Relaxed structures from a DFT study of these cases:
- an O vacancy with added N near the interface of amorphous SiO2 on amorphous InGaZnO4 (model 2)
- an O vacancy near the interface of amorphous SiO2 on amorphous InGaZnO4 (model 2)

They can include metastable forms and reference structures, such as a clean host or a free molecule. Learned potentials proposed many of the starting structures, and made any amorphous part.

A periodic cell (Ga20In20NO149Si35Zn20, charge +4, net moment 1 μB), relaxed in r2SCAN:
245
Lattice="11 0 0 0 11 0 0 0 26.7144" pbc="T T T"
O 4.708 3.477 0.037
In 8.347 5.665 0.014
O 3.495 9.031 0.133
O 1.407 6.924 0.163
O 6.593 1.537 0.405
Zn 10.663 3.125 0.436
Zn 8.373 1.12 0.57
O 7.24 3.981 0.69
O 6.939 7.05 0.817
O 6.591 9.579 0.764
O 9.351 10.568 0.957
Ga 2.676 10.456 1.083
Zn 5.595 0.166 1.311
O 0.269 8.817 1.305
O 3.869 0.8 1.388
Zn 0.388 5.774 1.364
Zn 2.9 7.608 1.418
Zn 2.515 2.241 1.607
O 9.373 2.339 1.707
O 0.893 3.884 1.787
O 9.47 5.993 1.848
O 4.141 6.173 1.766
O 1.297 0.487 1.975
N 10.554 8.51 2.153
In 7.979 9.461 2.383
Zn 10.364 0.762 2.508
In 5.915 6.65 2.607
O 3.09 9.28 2.668
In 7.92 3.441 2.751
O 1.555 6.711 2.83
O 3.083 3.18 3.182
In 3.021 5.231 3.292
O 6.182 10.484 3.277
O 6.504 2.184 3.546
O 7.609 7.732 3.522
O 7.033 5.182 3.619
O 8.797 10.93 3.561
Ga 8.942 6.127 3.654
Ga 4.451 9.94 3.719
In 0.42 3.47 3.8
Zn 1.781 0.311 3.926
Zn 4.606 2.298 3.979
O 9.453 4.208 4.144
Ga 0.85 7.881 4.065
O 0.222 1.489 4.235
O 3.685 0.484 4.437
Ga 7.209 0.759 4.512
O 4.52 6.213 4.455
O 0.701 9.665 4.627
O 10.31 6.941 4.659
O 1.612 4.644 5.171
O 4.92 8.886 5.183
Zn 9.998 10.988 5.219
Ga 5.888 5.069 5.277
Zn 6.933 8.413 5.391
O 4.617 3.647 5.53
O 1.911 7.557 5.617
O 8.621 1.348 5.662
Ga 3.799 7.509 5.701
O 8.345 9.531 6.09
O 6.135 0.849 6.183
Ga 2.877 3.674 6.23
O 6.602 6.643 6.17
O 7.163 4.122 6.314
In 9.162 3.189 6.411
In 0.309 6.146 6.391
O 2.537 1.86 6.501
Ga 1.148 9.454 6.531
In 4.104 0.354 6.557
O 0.122 10.994 6.875
O 9.556 5.188 7.006
O 4.048 6.647 7.25
O 2.857 9.733 7.152
Zn 6.251 2.664 7.267
Ga 7.806 5.729 7.255
Zn 7.858 0.356 7.36
O -0.001 3.049 7.443
Ga 0.957 1.496 7.489
O 10.961 8.308 7.487
Ga 9.115 8.817 7.607
O 2.861 4.18 7.978
O 8.082 2.244 8.124
O 8.38 7.277 8.246
Zn 5.644 6.957 8.344
O 1.014 6.025 8.382
Ga 2.906 5.986 8.535
O 4.423 0.588 8.622
O 8.419 10.088 8.78
Zn 3.346 2.523 8.907
Zn 0.105 4.351 8.945
O 5.439 3.006 8.951
O 6.904 5.458 8.956
O 5.553 8.732 8.953
O 1.694 1.449 9.171
In 3.663 9.644 9.177
Ga 0.645 7.87 9.344
O 2.561 7.753 9.572
O 4.267 5.869 9.844
Ga 8.693 6.207 9.82
Ga 8.544 2.65 9.857
Ga 5.562 4.508 10.011
O 9.362 4.405 10.107
O 0.491 9.631 10.058
Zn 9.777 10.563 10.132
O 9.947 1.504 10.155
O 10.287 7.126 10.293
In 6.977 8.974 10.433
In 5.231 1.331 10.499
Ga 0.657 1.943 10.591
O 3.827 2.891 10.819
O 0.963 3.805 10.82
O 7.298 2.138 11.122
O 3.512 10.573 11.058
O 7.835 7.122 11.159
Ga 3.713 7.079 11.265
O 6.06 10.642 11.354
O 8.677 9.748 11.583
Ga 2.657 3.912 11.723
O 5.966 4.736 11.766
In 1.586 10.119 11.763
O 5.314 7.914 11.894
Zn 10.503 4.663 12.013
O 0.95 1.109 12.158
O 2.969 5.667 12.267
In 9.646 7.961 12.3
O 2.699 8.261 12.328
In 7.531 0.366 12.594
Zn 6.964 3.393 12.728
In 6.7 6.406 12.811
O 10.779 6.313 12.86
In 4.356 9.649 12.872
Zn 1.442 7.062 13.28
O 0.309 9.076 13.301
O 6.142 1.892 13.523
O 2.539 3.403 13.46
O 8.135 4.757 13.506
O 10.344 3.454 13.633
O 9.018 0.769 13.842
O 8.152 7.603 13.824
O 2.455 10.483 13.821
In 0.923 2.082 13.992
O 5.694 10.525 14.171
In 3.437 5.053 14.335
O 5.252 6.227 14.39
Si 1.135 9.857 14.506
Si 9.188 4.119 14.605
Si 5.616 1.03 14.809
O 0.175 0.088 15.001
O 2.163 6.505 15.135
Si 9.524 0.017 15.154
O 4.137 1.498 15.265
O 8.945 9.533 15.304
O 8.288 3.067 15.444
Si 8.148 8.14 15.36
O 4.006 8.267 15.557
O 9.88 5.057 15.739
Si 5.277 7.259 15.687
O 1.662 2.494 15.803
O 6.576 8.175 15.764
O 1.41 8.909 15.767
O 6.609 1.19 16.081
Si 2.525 7.793 16.093
Si 3.189 2.405 16.199
O 3.921 3.969 16.173
O 9.204 0.828 16.499
Si 7.999 1.899 16.527
O 8.845 7.261 16.492
O 5.05 6.256 16.933
Si 9.439 5.885 17.07
Si 4.676 4.772 17.443
O 3.227 1.954 17.731
O 2.608 7.612 17.674
O 5.98 3.972 17.855
O 8.328 5.101 17.942
O 8.006 2.462 18.031
O 10.637 6.271 18.082
O 0.778 0.816 18.391
Si 7.451 3.886 18.533
O 3.655 4.84 18.663
Si 2.034 1.806 18.809
O 1.386 3.232 19.213
O 9.869 9.836 19.159
Si 2.616 7.962 19.261
Si 10.858 0.094 19.521
O 3.024 9.489 19.588
Si 10.858 6.617 19.658
O 1.156 7.559 19.811
O 2.849 1.137 20.042
O 3.695 7.051 20.034
O 7.389 3.913 20.141
Si 3.775 5.453 20.167
O 9.919 1.164 20.33
O 9.646 7.477 20.327
O 0.046 5.197 20.438
Si 9.237 9.035 20.459
Si 1.194 4.062 20.584
O 0.916 10.535 20.63
Si 2.517 10.656 20.598
O 7.627 9.135 20.747
O 5.178 5.121 20.827
O 2.569 4.806 21.013
Si 6.498 4.425 21.383
Si 9.386 0.583 21.75
O 0.879 2.961 21.73
O 9.733 9.956 21.758
O 7.765 0.583 21.874
O 5.533 10.046 22.026
Si 7.133 10.069 21.999
O 3.065 10.599 22.103
O 7.3 5.517 22.245
O 6.059 3.193 22.337
O 10.091 1.429 22.95
Si 4.4 10.672 22.978
Si 0.465 2.279 23.097
O 8.849 7.352 23.355
O 4.933 1.11 23.501
O 9.516 4.889 23.495
Si 8.211 5.868 23.503
O 7.557 9.598 23.514
Si 5.415 2.627 23.674
O 1.545 1.291 23.859
O 0.461 3.441 24.244
O 4.062 3.424 24.17
Si 8.709 8.708 24.192
O 4.065 9.876 24.348
O 0.754 6.068 24.439
O 10.139 9.398 24.447
Si 10.719 4.829 24.532
O 2.997 7.46 24.802
O 6.481 2.845 24.915
O 7.464 5.717 24.919
Si 3.976 8.634 25.334
Si 1.976 6.397 25.445
Si 1.468 1.312 25.465
O 5.486 8.059 25.51
Si 3.509 3.633 25.655
O 8.165 8.37 25.732
O 2.736 5.006 25.817
O 10.928 1.534 26.039
O 10.208 4.749 26.119
In 10.626 10.362 26.068
O 1.724 10.804 26.074
O 2.454 2.43 26.167
Si 6.251 3.016 26.509
Si 6.728 8.288 26.477

A periodic cell (Ga20In20NO149Si35Zn20, charge +3, net moment 2 μB), relaxed in r2SCAN:
245
Lattice="11 0 0 0 11 0 0 0 26.7144" pbc="T T T"
O 4.741 3.187 0.019
In 8.347 5.578 0.006
O 1.513 6.869 0.108
O 3.48 8.997 0.073
Zn 8.857 1.31 0.269
O 6.931 1.45 0.321
Zn 10.885 3.306 0.561
O 7.211 3.932 0.658
O 6.969 6.973 0.787
O 6.692 9.496 0.873
O 9.448 10.624 0.999
Ga 2.768 10.427 1.089
O 10.648 8.223 1.199
Zn 5.861 0.207 1.33
O 4.072 0.684 1.299
Zn 0.31 5.986 1.396
Zn 2.9 7.623 1.409
Zn 2.791 2.121 1.64
O 4.143 6.176 1.709
O 9.555 2.459 1.779
O 1.018 4.156 1.93
O 9.366 5.697 1.914
O 1.47 0.543 2.014
N 10.361 8.577 2.361
Zn 10.459 0.747 2.461
In 8.13 9.49 2.451
In 5.901 6.641 2.581
O 3.174 9.281 2.637
In 7.986 3.477 2.707
O 1.549 6.835 2.812
O 3.273 3.18 3.118
In 2.917 5.203 3.136
O 6.268 10.494 3.331
O 6.591 2.201 3.529
O 7.582 7.719 3.519
O 8.861 0.017 3.597
O 6.996 5.172 3.627
Ga 8.874 6.14 3.676
Ga 4.513 9.969 3.688
In 0.315 3.51 3.788
Zn 1.844 0.379 3.967
Zn 4.726 2.332 4.021
Ga 0.744 7.993 3.995
O 0.267 1.528 4.225
O 9.399 4.206 4.29
O 3.754 0.511 4.424
O 4.449 6.147 4.415
Ga 7.275 0.78 4.518
O 10.275 6.944 4.651
O 0.731 9.752 4.654
O 1.611 4.639 5.126
O 4.881 8.854 5.137
Zn 10.071 0.1 5.205
Ga 5.859 5.08 5.261
Zn 6.877 8.438 5.361
O 4.652 3.615 5.611
Ga 3.729 7.473 5.6
O 1.846 7.601 5.576
O 8.64 1.367 5.725
O 8.274 9.545 6.079
O 6.137 0.899 6.184
Ga 2.864 3.678 6.188
O 6.552 6.67 6.186
O 7.157 4.178 6.329
In 0.316 6.165 6.343
In 9.14 3.243 6.412
In 4.111 0.384 6.546
O 2.515 1.863 6.47
Ga 1.142 9.476 6.525
O 0.1 0.012 6.911
O 9.569 5.237 7.088
Ga 7.803 5.773 7.244
O 3.991 6.698 7.206
O 2.841 9.787 7.158
Zn 6.207 2.719 7.258
Zn 7.84 0.404 7.36
O 10.98 3.071 7.442
Ga 0.944 1.521 7.479
O 10.935 8.343 7.483
Ga 9.092 8.861 7.571
O 2.844 4.193 7.941
O 8.043 2.3 8.138
Zn 5.634 7.028 8.207
O 8.34 7.339 8.246
O 1.008 6.059 8.353
Ga 2.893 5.999 8.5
O 4.42 0.625 8.616
O 8.399 10.124 8.771
Zn 3.328 2.559 8.9
Zn 0.053 4.404 8.906
O 6.893 5.517 8.947
O 5.527 8.755 8.942
O 5.419 3.054 8.974
O 1.683 1.466 9.161
In 3.642 9.675 9.155
Ga 0.625 7.887 9.317
O 2.543 7.782 9.568
O 4.228 5.88 9.824
Ga 8.671 6.244 9.801
Ga 8.53 2.683 9.856
Ga 5.574 4.584 9.979
O 9.336 4.438 10.124
O 0.465 9.639 10.063
Zn 9.771 10.595 10.104
O 9.931 1.535 10.158
O 10.278 7.129 10.282
In 6.978 9.004 10.386
In 5.222 1.364 10.484
Ga 0.649 1.975 10.572
O 3.752 2.838 10.833
O 0.943 3.836 10.807
O 3.491 10.584 11.044
O 7.291 2.158 11.129
Ga 3.68 7.105 11.228
O 7.823 7.155 11.155
O 6.048 10.66 11.336
O 8.669 9.771 11.565
Ga 2.637 3.935 11.707
O 5.939 4.761 11.753
In 1.568 10.137 11.753
O 5.288 7.923 11.876
Zn 10.478 4.694 11.981
O 0.923 1.127 12.141
O 2.954 5.69 12.252
In 9.629 7.98 12.283
O 2.679 8.28 12.321
In 7.531 0.392 12.56
Zn 6.928 3.415 12.717
In 6.673 6.437 12.795
In 4.35 9.668 12.83
O 10.753 6.329 12.863
Zn 1.42 7.083 13.26
O 0.296 9.084 13.308
O 6.131 1.896 13.515
O 2.508 3.437 13.454
O 8.092 4.775 13.518
O 10.309 3.471 13.61
O 9.001 0.759 13.84
O 8.137 7.615 13.824
O 2.441 10.502 13.809
In 0.894 2.104 13.964
O 5.661 10.525 14.166
In 3.42 5.081 14.315
O 5.24 6.239 14.397
Si 1.13 9.873 14.501
Si 9.156 4.123 14.592
Si 5.595 1.031 14.793
O 0.162 0.097 14.999
Si 9.514 0.012 15.149
O 2.147 6.528 15.123
O 4.119 1.519 15.245
O 8.943 9.527 15.317
O 8.264 3.057 15.423
Si 8.148 8.133 15.364
O 4.006 8.27 15.594
O 9.855 5.035 15.747
Si 5.271 7.256 15.704
O 1.628 2.493 15.782
O 6.58 8.158 15.792
O 1.417 8.937 15.772
O 6.585 1.183 16.071
Si 2.514 7.802 16.094
Si 3.157 2.416 16.172
O 3.88 3.984 16.164
O 9.184 0.824 16.492
Si 7.978 1.893 16.508
O 8.865 7.257 16.491
O 5.039 6.245 16.945
Si 9.416 5.865 17.076
Si 4.648 4.759 17.439
O 3.194 1.956 17.703
O 2.573 7.588 17.675
O 5.946 3.938 17.835
O 8.271 5.104 17.929
O 7.991 2.459 18.012
O 10.607 6.206 18.115
O 0.764 0.781 18.379
Si 7.417 3.871 18.517
O 3.645 4.812 18.675
Si 2.018 1.776 18.792
O 1.367 3.186 19.243
O 9.878 9.781 19.164
Si 2.593 7.923 19.265
Si 10.844 0.062 19.514
O 2.997 9.449 19.595
Si 10.849 6.553 19.688
O 1.143 7.505 19.823
O 2.861 1.098 19.998
O 3.675 7.016 20.038
O 7.356 3.881 20.124
Si 3.769 5.42 20.182
O 9.886 1.132 20.295
O 9.65 7.43 20.359
O 0.052 5.14 20.479
Si 9.241 8.991 20.471
Si 1.197 3.997 20.63
O 0.907 10.534 20.634
Si 2.508 10.638 20.588
O 7.63 9.068 20.746
O 5.183 5.125 20.841
O 2.577 4.75 21.031
Si 6.493 4.396 21.387
Si 9.332 0.57 21.717
O 7.708 0.537 21.799
O 0.91 2.882 21.775
O 9.714 9.948 21.754
O 5.513 9.923 21.996
Si 7.112 10.013 21.981
O 3.067 10.616 22.087
O 7.345 5.457 22.237
O 6.019 3.161 22.32
O 9.987 1.46 22.907
Si 4.406 10.591 22.957
Si 0.403 2.221 23.135
O 8.822 7.38 23.323
O 5.026 0.995 23.471
O 9.6 4.96 23.477
Si 8.25 5.87 23.487
O 7.56 9.616 23.51
Si 5.428 2.535 23.657
O 1.355 1.168 23.968
O 4.034 3.238 24.178
Si 8.72 8.729 24.181
O 0.427 3.396 24.258
O 4.016 9.777 24.293
O 0.921 5.977 24.405
O 10.145 9.435 24.445
Si 10.785 4.836 24.531
O 3.199 7.278 24.816
O 6.513 2.787 24.869
O 7.505 5.694 24.894
Si 4.041 8.565 25.324
Si 2.123 6.262 25.457
O 5.59 8.137 25.515
Si 1.257 1.225 25.582
Si 3.509 3.425 25.678
O 8.235 8.377 25.743
O 2.809 4.84 25.866
O 10.27 4.811 26.114
O 10.793 1.637 26.194
O 2.389 2.289 26.21
O 1.56 10.725 26.192
In 10.677 9.793 26.302
Si 6.332 2.871 26.479
Si 6.81 8.272 26.525

A periodic cell (Ga20In20NO149Si35Zn20, charge +2, net moment 1 μB), relaxed in r2SCAN:
245
Lattice="11 0 0 0 11 0 0 0 26.7144" pbc="T T T"
O 4.759 3.208 0.027
O 1.464 6.846 0.128
O 3.442 9.007 0.111
Zn 8.884 1.355 0.229
O 6.941 1.445 0.358
Zn 10.917 3.359 0.564
O 7.23 3.929 0.657
O 6.934 6.927 0.762
O 6.777 9.464 0.94
O 9.475 10.691 0.924
Ga 2.751 10.453 1.118
O 4.125 0.659 1.306
Zn 5.932 0.17 1.421
O 0.36 8.775 1.394
Zn 0.304 6.052 1.487
Zn 2.8 7.672 1.474
Zn 2.88 2.126 1.636
O 4.127 6.256 1.712
O 9.572 2.502 1.774
O 1.033 4.188 1.938
O 9.38 5.781 1.895
O 1.503 0.637 2.02
Zn 10.478 0.775 2.42
N 10.508 8.611 2.415
In 8.399 9.393 2.372
In 5.895 6.677 2.578
In 7.974 3.46 2.711
O 3.15 9.326 2.68
O 1.562 6.79 2.897
O 3.335 3.204 3.109
In 2.938 5.207 3.111
O 6.274 10.461 3.381
O 6.6 2.175 3.529
O 7.585 7.713 3.514
O 8.884 0.006 3.564
O 6.973 5.166 3.609
Ga 8.854 6.154 3.672
Ga 4.51 9.988 3.709
In 0.31 3.526 3.771
Ga 0.631 8.045 3.941
Zn 1.843 0.386 3.965
Zn 4.746 2.325 4.05
O 0.27 1.555 4.234
O 9.389 4.218 4.277
O 3.753 0.537 4.444
O 4.441 6.15 4.428
Ga 7.297 0.727 4.481
O 10.215 6.949 4.697
O 0.743 9.806 4.697
Zn 10.102 0.122 5.179
O 1.596 4.623 5.152
O 4.845 8.863 5.167
Ga 5.853 5.089 5.251
Zn 6.859 8.46 5.3
O 4.657 3.617 5.639
Ga 3.677 7.478 5.583
O 1.802 7.634 5.581
O 8.635 1.356 5.705
O 8.233 9.558 6.087
O 6.129 0.908 6.192
Ga 2.858 3.672 6.194
O 6.556 6.684 6.184
O 7.163 4.19 6.317
In 0.323 6.165 6.316
In 9.136 3.232 6.392
O 2.519 1.861 6.511
Ga 1.131 9.476 6.529
In 4.113 0.371 6.553
O 0.065 0.006 6.951
O 9.581 5.22 7.117
Zn 6.191 2.725 7.236
Ga 7.817 5.775 7.226
O 3.968 6.714 7.2
O 2.82 9.805 7.189
Zn 7.819 0.396 7.329
Ga 0.933 1.506 7.49
O 10.96 3.048 7.456
O 10.918 8.352 7.502
Ga 9.082 8.872 7.554
O 2.838 4.192 7.949
O 8.032 2.297 8.125
Zn 5.649 7.07 8.115
O 8.337 7.347 8.237
O 1.004 6.067 8.346
Ga 2.888 5.996 8.495
O 4.418 0.625 8.63
O 8.379 10.123 8.773
Zn 3.315 2.548 8.893
Zn 0.016 4.423 8.867
O 6.887 5.534 8.932
O 5.511 8.749 8.947
O 5.42 3.064 8.972
O 1.671 1.452 9.176
In 3.629 9.676 9.161
Ga 0.609 7.876 9.309
O 2.531 7.784 9.585
Ga 8.523 2.686 9.835
O 4.195 5.865 9.839
Ga 8.65 6.247 9.789
Ga 5.571 4.608 9.953
O 9.318 4.44 10.126
O 0.441 9.619 10.085
Zn 9.77 10.601 10.077
O 9.916 1.539 10.174
O 10.272 7.106 10.286
In 6.987 9.023 10.352
In 5.231 1.378 10.469
Ga 0.637 1.984 10.572
O 3.733 2.817 10.834
O 0.934 3.842 10.81
O 7.292 2.161 11.123
O 7.81 7.171 11.145
O 3.478 10.576 11.053
Ga 3.655 7.11 11.22
O 6.044 10.663 11.33
O 8.671 9.779 11.558
Ga 2.634 3.936 11.695
O 5.938 4.766 11.736
In 1.555 10.136 11.756
O 5.265 7.919 11.881
Zn 10.472 4.708 11.958
O 0.904 1.126 12.141
O 2.935 5.692 12.257
In 9.621 7.984 12.266
O 2.663 8.279 12.336
In 7.542 0.403 12.534
Zn 6.92 3.422 12.702
In 6.655 6.448 12.777
In 4.345 9.669 12.821
O 10.731 6.33 12.875
Zn 1.402 7.082 13.257
O 0.28 9.085 13.318
O 2.506 3.434 13.447
O 6.138 1.895 13.509
O 8.073 4.78 13.525
O 10.3 3.479 13.603
O 8.989 0.76 13.845
O 8.122 7.62 13.814
O 2.428 10.506 13.816
In 0.885 2.11 13.953
O 5.643 10.524 14.17
In 3.407 5.083 14.305
O 5.231 6.233 14.397
Si 1.119 9.873 14.505
Si 9.149 4.128 14.586
Si 5.59 1.033 14.781
O 0.151 0.095 15.009
O 2.135 6.523 15.13
Si 9.504 0.009 15.15
O 4.115 1.531 15.23
O 8.93 9.525 15.32
O 8.265 3.058 15.425
Si 8.135 8.131 15.353
O 3.996 8.265 15.598
O 9.85 5.035 15.746
Si 5.261 7.251 15.7
O 1.617 2.495 15.775
O 6.569 8.156 15.789
O 1.41 8.937 15.777
O 6.574 1.189 16.068
Si 2.503 7.798 16.095
Si 3.147 2.415 16.161
O 3.866 3.984 16.163
O 9.17 0.817 16.495
Si 7.97 1.892 16.504
O 8.849 7.254 16.482
O 5.033 6.243 16.946
Si 9.407 5.867 17.072
Si 4.643 4.755 17.433
O 3.184 1.935 17.686
O 2.565 7.582 17.678
O 5.944 3.935 17.822
O 8.267 5.103 17.928
O 7.985 2.457 18.009
O 10.593 6.219 18.113
O 0.753 0.767 18.384
Si 7.41 3.869 18.513
O 3.648 4.8 18.676
Si 2.012 1.762 18.782
O 1.37 3.179 19.22
O 9.872 9.768 19.189
Si 2.592 7.912 19.268
Si 10.84 0.051 19.529
O 2.998 9.437 19.599
Si 10.844 6.547 19.689
O 1.144 7.49 19.829
O 2.862 1.086 19.985
O 3.678 7.004 20.035
O 7.346 3.88 20.118
Si 3.766 5.407 20.184
O 9.882 1.122 20.307
O 9.654 7.423 20.378
O 0.043 5.122 20.459
Si 9.244 8.983 20.506
Si 1.19 3.981 20.614
O 0.913 10.526 20.639
Si 2.514 10.631 20.591
O 7.636 9.055 20.797
O 5.17 5.102 20.856
O 2.564 4.742 21.022
Si 6.501 4.399 21.394
Si 9.337 0.569 21.738
O 0.908 2.851 21.74
O 7.713 0.529 21.822
O 9.729 9.949 21.775
Si 7.122 10.006 22.034
O 5.524 9.905 22.051
O 3.083 10.613 22.083
O 7.357 5.483 22.206
O 6.062 3.166 22.342
O 9.993 1.472 22.913
Si 4.403 10.592 22.986
Si 0.415 2.231 23.13
O 8.816 7.401 23.326
O 9.618 4.99 23.434
O 5.02 1.008 23.466
Si 8.257 5.883 23.471
O 7.584 9.633 23.561
Si 5.45 2.539 23.674
O 1.37 1.194 23.966
O 4.07 3.271 24.181
O 0.457 3.44 24.205
Si 8.741 8.729 24.225
O 3.987 9.796 24.321
O 0.928 6.002 24.404
Si 10.789 4.86 24.508
O 10.161 9.429 24.485
O 6.531 2.756 24.89
O 7.507 5.67 24.865
O 3.192 7.302 24.86
Si 4.026 8.595 25.373
Si 2.112 6.277 25.483
Si 1.274 1.262 25.587
O 5.59 8.21 25.551
Si 3.531 3.452 25.68
O 8.249 8.328 25.77
O 2.829 4.863 25.863
O 10.248 4.809 26.073
O 10.822 1.728 26.173
O 2.422 2.317 26.198
O 1.59 10.782 26.195
In 10.759 9.73 26.343
Si 6.345 2.855 26.502
Si 6.82 8.27 26.56
In 8.349 5.579 26.703

A periodic cell (Ga20In20NO149Si35Zn20, charge +2, net moment 1 μB), relaxed in r2SCAN:
245
Lattice="11 0 0 0 11 0 0 0 26.7144" pbc="T T T"
In 8.33 5.539 0.001
O 1.429 6.792 0.139
O 3.465 8.993 0.121
Zn 8.832 1.238 0.25
O 6.861 1.389 0.259
Zn 10.847 3.286 0.571
O 7.201 3.881 0.658
Zn 5.592 0.057 0.825
O 6.943 6.918 0.766
O 6.563 9.423 0.871
O 9.349 10.533 0.942
Ga 2.493 10.296 1.221
O 3.92 0.538 1.343
Zn 2.842 7.612 1.443
N 0.738 9.018 1.35
Zn 0.322 5.983 1.509
Zn 2.778 2.095 1.617
O 4.158 6.191 1.698
O 9.5 2.414 1.772
O 0.997 4.109 1.915
O 9.395 5.793 1.871
O 1.401 0.665 2.114
O 10.906 8.73 2.36
In 8.126 9.538 2.388
Zn 10.443 0.721 2.462
In 5.908 6.672 2.578
In 7.975 3.45 2.738
O 3.209 9.22 2.771
O 1.603 6.733 2.887
O 3.322 3.173 3.08
In 2.994 5.187 3.15
O 7.641 7.741 3.461
O 6.615 2.164 3.574
O 7.004 5.182 3.606
Ga 8.917 6.189 3.644
O 6.382 10.34 3.558
O 8.944 10.992 3.596
Ga 4.556 9.994 3.711
In 0.346 3.521 3.792
Ga 0.821 8.076 3.945
Zn 4.753 2.329 4.024
Zn 1.858 0.474 4.054
O 9.42 4.25 4.257
O 3.797 0.545 4.444
O 0.281 1.597 4.381
O 4.499 6.204 4.415
Ga 7.314 0.735 4.537
O 10.312 7.016 4.606
O 0.802 9.823 4.736
O 1.642 4.636 5.149
Zn 10.114 0.102 5.226
Ga 5.89 5.115 5.25
Zn 6.88 8.54 5.276
O 4.859 8.935 5.263
O 4.671 3.654 5.598
Ga 3.738 7.509 5.605
O 1.868 7.632 5.583
O 8.658 1.371 5.727
O 8.29 9.583 6.095
O 6.16 0.927 6.24
Ga 2.89 3.673 6.201
O 6.609 6.726 6.156
O 7.185 4.21 6.324
In 0.351 6.202 6.287
In 9.171 3.253 6.387
O 2.555 1.854 6.508
In 4.156 0.341 6.559
Ga 1.151 9.507 6.566
O 0.072 0.016 6.998
O 9.612 5.258 7.056
Zn 6.227 2.742 7.249
Ga 7.851 5.807 7.21
O 4.022 6.688 7.198
O 2.835 9.814 7.227
Zn 7.856 0.423 7.367
Ga 0.957 1.528 7.483
O 10.987 3.074 7.463
O 10.949 8.353 7.503
Ga 9.115 8.888 7.566
O 2.865 4.185 7.956
O 8.07 2.325 8.134
Zn 5.694 7.097 8.101
O 8.373 7.36 8.242
O 1.038 6.078 8.328
Ga 2.922 5.995 8.493
O 4.442 0.634 8.644
O 8.404 10.132 8.79
Zn 3.346 2.538 8.896
Zn 0.073 4.435 8.877
O 6.914 5.555 8.921
O 5.45 3.076 8.98
O 5.536 8.761 8.955
O 1.691 1.462 9.172
In 3.655 9.687 9.187
Ga 0.64 7.875 9.314
O 2.56 7.786 9.592
Ga 8.556 2.701 9.847
Ga 8.676 6.256 9.791
Ga 5.603 4.628 9.947
O 4.207 5.859 9.853
O 9.351 4.454 10.12
O 0.466 9.619 10.092
Zn 9.8 10.609 10.091
O 9.941 1.546 10.185
O 10.303 7.104 10.292
In 7.011 9.032 10.364
In 5.265 1.392 10.479
Ga 0.666 1.989 10.574
O 3.75 2.807 10.841
O 0.961 3.849 10.812
O 7.321 2.169 11.132
O 7.834 7.177 11.149
O 3.495 10.579 11.075
Ga 3.671 7.111 11.227
O 6.067 10.671 11.338
O 8.695 9.786 11.569
Ga 2.664 3.94 11.699
O 5.965 4.775 11.731
In 1.571 10.137 11.769
O 5.282 7.925 11.886
Zn 10.5 4.716 11.959
O 0.923 1.129 12.145
O 2.954 5.694 12.268
In 9.64 7.987 12.273
O 2.679 8.279 12.348
In 7.564 0.409 12.543
Zn 6.933 3.427 12.707
In 6.67 6.454 12.782
In 4.359 9.67 12.835
O 10.748 6.335 12.885
Zn 1.419 7.087 13.271
O 0.293 9.089 13.329
O 6.146 1.9 13.511
O 2.52 3.437 13.451
O 8.084 4.789 13.527
O 10.312 3.487 13.604
O 8.134 7.63 13.818
O 2.44 10.508 13.829
O 9.007 0.776 13.854
In 0.896 2.115 13.954
O 5.658 10.528 14.18
In 3.415 5.084 14.317
O 5.241 6.238 14.401
Si 1.129 9.877 14.518
Si 9.159 4.134 14.585
Si 5.601 1.038 14.787
O 0.161 0.098 15.021
O 2.146 6.525 15.147
Si 9.514 0.022 15.162
O 4.124 1.529 15.24
O 8.926 9.542 15.326
O 8.273 3.065 15.423
Si 8.144 8.142 15.358
O 4.006 8.266 15.615
O 9.855 5.041 15.748
Si 5.27 7.25 15.709
O 1.625 2.495 15.778
O 6.579 8.153 15.798
O 1.418 8.939 15.789
O 6.584 1.2 16.073
Si 2.512 7.801 16.112
Si 3.153 2.411 16.17
O 3.875 3.979 16.17
O 9.179 0.832 16.506
Si 7.978 1.906 16.509
O 8.871 7.269 16.482
O 5.04 6.239 16.952
Si 9.404 5.872 17.07
Si 4.633 4.758 17.445
O 3.181 1.93 17.696
O 2.566 7.594 17.696
O 5.922 3.936 17.868
O 8.241 5.121 17.911
O 7.986 2.478 18.012
O 10.587 6.202 18.12
O 0.753 0.749 18.382
Si 7.406 3.886 18.523
O 3.608 4.819 18.663
Si 2.004 1.751 18.786
O 1.352 3.167 19.22
O 9.869 9.748 19.171
Si 2.571 7.915 19.288
Si 10.825 0.039 19.518
O 2.974 9.437 19.634
Si 10.826 6.538 19.696
O 1.116 7.494 19.834
O 2.846 1.083 20
O 7.367 3.906 20.131
O 3.644 7.001 20.062
Si 3.74 5.402 20.18
O 9.848 1.108 20.274
O 9.624 7.408 20.371
O 0.034 5.116 20.469
Si 9.213 8.971 20.48
Si 1.174 3.965 20.616
Si 2.485 10.635 20.618
O 7.598 9.049 20.741
O 0.883 10.535 20.654
O 5.161 5.098 20.813
O 2.554 4.717 21.024
Si 6.479 4.405 21.388
Si 9.292 0.559 21.703
O 0.881 2.833 21.736
O 7.667 0.522 21.767
O 9.679 9.938 21.752
O 5.465 9.919 21.979
Si 7.066 10.003 21.968
O 3.037 10.625 22.119
O 7.292 5.494 22.236
O 6.011 3.159 22.308
O 9.939 1.464 22.879
Si 4.386 10.586 22.98
Si 0.366 2.204 23.116
O 8.788 7.408 23.332
O 9.552 4.975 23.443
O 5.033 0.988 23.471
Si 8.212 5.896 23.487
O 7.495 9.62 23.501
Si 5.414 2.538 23.65
O 1.309 1.167 23.959
O 4.014 3.227 24.157
O 0.393 3.407 24.196
Si 8.663 8.757 24.198
O 4.022 9.783 24.328
O 0.855 5.969 24.412
Si 10.724 4.819 24.511
O 10.048 9.516 24.479
O 3.065 7.332 24.823
O 6.499 2.809 24.852
O 7.474 5.701 24.891
Si 3.969 8.563 25.363
Si 2.052 6.253 25.47
O 5.508 8.057 25.505
Si 1.21 1.225 25.582
Si 3.477 3.424 25.657
O 8.152 8.366 25.735
O 2.831 4.866 25.82
O 10.197 4.745 26.076
O 10.746 1.664 26.177
O 2.338 2.326 26.185
O 1.557 10.773 26.188
In 10.735 9.603 26.329
Si 6.311 2.847 26.466
Si 6.735 8.204 26.507
O 4.712 3.144 26.711
